Relaxed crystal structures

Sc3IrO6 (R-3), relaxed in HSE06:
{"group": "R-3", "cell": {"a": 8.831, "c": 10.351}, "sites": [["Sc", "18f", 0.0425, 0.2665, 0.2057], ["Ir", "3a", 0, 0, 0], ["Ir", "3b", 0, 0, 0.5], ["O", "18f", 0.0221, 0.2149, 0.4014], ["O", "18f", 0.0275, 0.1861, 0.8701]]}

SrPd3O6 (Cmmm), relaxed in HSE06:
{"group": "Cmmm", "cell": {"a": 7.266, "b": 10.36, "c": 3.154}, "sites": [["Sr", "2a", 0, 0, 0], ["Pd", "2b", 0.5, 0, 0], ["Pd", "4f", 0.25, 0.25, 0.5], ["O", "4j", 0, 0.176, 0.5], ["O", "8p", 0.2008, 0.3678, 0]]}

Ca3UO6 (P21/c), relaxed in HSE06:
{"group": "P2_1/n", "cell": {"a": 5.708, "b": 5.94, "c": 8.321, "beta": 90.66}, "sites": [["U", "2a", 0, 0, 0], ["Ca", "2d", 0, 0, 0.5], ["Ca", "4e", 0.5161, 0.948, 0.2403], ["O", "4e", 0.1282, 0.0705, 0.2301], ["O", "4e", 0.7063, 0.1783, 0.054], ["O", "4e", 0.1767, 0.2834, 0.9171]]}
